Relaxed point defects in Zn2PN3 (Cmc21)

Each is one defect in a periodic cell, named by the atoms that it adds and removes. Nearby atoms may have rearranged, and its site needn't be the most stable one. Unless it was free, the lattice is the bulk crystal's, which may come from another functional.

Ga in place of one Zn atom (GaN48P16Zn31, charge +1), loosely relaxed in r2SCAN:
96
Lattice="9.3288 -5.4476 0 -9.3288 -5.4476 0 0 -5.4476 -9.8625" pbc="T T T"
Zn 1.537 -10.025 -9.861
N 0.007 -12.971 -8.22
N -4.676 -10.257 -8.225
N 4.664 -10.252 -8.224
N 0.009 -7.519 -8.226
N 3.324 -12.556 -7.876
N -3.319 -12.549 -7.872
N -7.983 -9.828 -7.947
N -1.346 -9.819 -7.885
N 1.345 -9.824 -7.871
N 7.984 -9.827 -7.877
N -3.315 -7.102 -7.871
N 3.315 -7.103 -7.876
P -0.011 -14.483 -7.474
P -4.666 -11.772 -7.459
P 4.669 -11.766 -7.462
P 0.001 -9.042 -7.465
Zn -1.545 -11.751 -7.395
Zn 1.552 -11.755 -7.393
Zn -6.187 -9.034 -7.383
Zn -3.125 -9.037 -7.397
Zn 3.128 -9.041 -7.395
Zn 6.197 -9.039 -7.394
Zn -1.543 -6.315 -7.386
Zn 1.544 -6.329 -7.377
N 0 -8.815 -5.758
N -4.664 -6.093 -5.759
N 4.665 -6.097 -5.758
N 0.024 -3.374 -5.78
N -1.338 -11.972 -5.408
N 1.356 -11.966 -5.403
N -6.012 -9.249 -5.407
N -3.317 -9.246 -5.406
N 3.323 -9.24 -5.4
N 6.017 -9.246 -5.402
N -1.344 -6.517 -5.395
N 1.347 -6.516 -5.4
P 0.01 -12.751 -5.005
P -4.662 -10.031 -4.999
P 4.668 -10.028 -4.998
P 0.001 -7.303 -4.994
Zn -1.536 -10.031 -4.934
Zn 1.543 -10.027 -4.941
Zn -6.192 -7.309 -4.935
Zn -3.128 -7.307 -4.933
Zn 3.132 -7.303 -4.931
Zn 6.206 -7.307 -4.934
Zn -1.533 -4.58 -4.926
Zn 1.544 -4.585 -4.918
N 0.013 -7.536 -3.286
N -4.666 -4.808 -3.29
N 4.666 -4.808 -3.295
N 0.007 -2.081 -3.297
N -1.339 -9.825 -2.929
N 1.358 -9.84 -2.927
N -6.006 -7.111 -2.938
N -3.315 -7.102 -2.936
N 3.321 -7.105 -2.933
N 6.013 -7.103 -2.938
N -1.342 -4.374 -2.924
N 1.348 -4.38 -2.931
P 0.013 -9.052 -2.546
Zn -3.131 -9.04 -2.475
Zn 3.143 -9.039 -2.5
Zn -7.787 -6.34 -2.507
P -4.662 -6.324 -2.534
Zn -1.533 -6.318 -2.474
Zn 1.542 -6.316 -2.466
P 4.668 -6.32 -2.532
Zn 7.791 -6.32 -2.477
Zn -3.13 -3.592 -2.474
P 0.007 -3.59 -2.53
Zn 3.135 -3.601 -2.47
N 0.061 -8.85 -0.798
N -4.676 -6.097 -0.824
N 4.659 -6.092 -0.824
N 0.022 -3.335 -0.823
N -1.339 -6.534 -0.478
N 1.35 -6.518 -0.469
N -7.988 -6.443 -0.464
N -6.077 -3.834 -0.463
N -3.363 -3.787 -0.479
N 3.313 -3.793 -0.474
N 6 -3.789 -0.48
N -1.35 -1.059 -0.475
P 0.009 -7.292 -0.052
P -4.682 -4.598 -0.057
P 4.658 -4.576 -0.064
P -0.012 -1.834 -0.056
Zn -3.127 -7.308 -0.001
Zn 3.136 -7.289 -0.005
Ga -7.806 -4.571 -0.008
Zn -1.553 -4.576 -0.014
Zn 7.749 -4.583 0
Zn -3.135 -1.853 -0.001
Zn 3.135 -1.868 -0.005

Ga in place of one Zn atom (GaN48P16Zn31, charge -1), loosely relaxed in r2SCAN:
96
Lattice="9.3288 -5.4476 0 -9.3288 -5.4476 0 0 -5.4476 -9.8625" pbc="T T T"
Zn 3.212 -7.355 -9.851
Ga 1.443 -15.462 -9.822
Zn -1.526 -9.92 -9.82
N 0.02 -13.006 -8.257
N -4.622 -10.267 -8.211
N 4.679 -10.259 -8.221
N 0.025 -7.544 -8.231
N -3.294 -12.571 -7.855
N 3.328 -12.55 -7.874
N 1.359 -9.843 -7.886
N 8.025 -9.838 -7.872
N -3.31 -7.102 -7.879
N 3.36 -7.127 -7.86
N -1.337 -9.813 -7.831
N -7.91 -9.86 -7.654
P 4.675 -11.768 -7.465
P 0.023 -9.048 -7.462
P 0.04 -14.505 -7.445
P -4.631 -11.781 -7.449
Zn -1.508 -11.777 -7.435
Zn 1.533 -11.782 -7.408
Zn 3.139 -9.063 -7.393
Zn 6.24 -9.059 -7.407
Zn -6.146 -9.03 -7.375
Zn -3.118 -9.03 -7.39
Zn 1.575 -6.361 -7.403
Zn -1.513 -6.322 -7.444
N 0.03 -8.805 -5.776
N -4.656 -6.095 -5.756
N 4.677 -6.087 -5.747
N -0.02 -3.345 -5.739
N -1.333 -6.509 -5.462
N -1.344 -11.962 -5.426
N 1.345 -11.951 -5.404
N 3.317 -9.252 -5.395
N -5.984 -9.218 -5.373
N -3.314 -9.231 -5.406
N 6.01 -9.243 -5.407
N 1.372 -6.523 -5.416
P -0.004 -12.737 -4.993
P -4.65 -10.017 -4.982
Zn -1.53 -10.028 -5.005
P 4.668 -10.027 -4.991
P 0.012 -7.285 -5.034
Zn 1.546 -4.57 -4.991
Zn 1.527 -10.017 -4.893
Zn -6.204 -7.287 -4.92
Zn -3.098 -7.298 -4.93
Zn 3.139 -7.311 -4.927
Zn 6.218 -7.305 -4.934
Zn -1.529 -4.585 -4.947
N -0.027 -7.49 -3.369
N -4.661 -4.8 -3.284
N 4.673 -4.814 -3.284
N 0.008 -2.072 -3.291
N -1.378 -9.847 -3.05
N -1.341 -4.376 -2.96
N 1.352 -4.375 -2.97
N 1.287 -9.772 -2.902
N -6.01 -7.082 -2.925
N -3.309 -7.103 -2.939
N 3.325 -7.111 -2.935
N 6.021 -7.108 -2.939
P -0.105 -8.977 -2.58
Zn -3.102 -9.047 -2.453
P -4.652 -6.316 -2.525
Zn 1.525 -6.319 -2.51
P 4.674 -6.33 -2.528
Zn 7.808 -6.299 -2.476
Zn -3.117 -3.596 -2.465
P 0.007 -3.598 -2.55
Zn 3.127 -3.586 -2.476
Zn 3.085 -9.041 -2.421
Zn -7.796 -6.264 -2.423
Zn -1.543 -6.3 -2.41
N -0.477 -8.525 -1.068
N -4.622 -6.101 -0.82
N 4.678 -6.118 -0.822
N 0.003 -3.394 -0.844
N 1.322 -6.539 -0.521
N -3.296 -3.773 -0.469
N 3.339 -3.835 -0.484
N 6.038 -3.821 -0.458
N 1.448 -1.204 -0.455
N -1.284 -1.084 -0.487
N -1.383 -6.341 -0.374
N -5.96 -3.823 -0.447
P -0.075 -7.249 -0.118
P -4.616 -4.589 -0.053
P 4.69 -4.601 -0.069
P 0.057 -1.892 -0.077
Zn -1.402 -10.017 -0.024
Zn -3.086 -7.319 -0.001
Zn 3.088 -7.343 -0.006
Zn 1.545 -4.604 -0.024
Zn -3.093 -1.836 -0.014
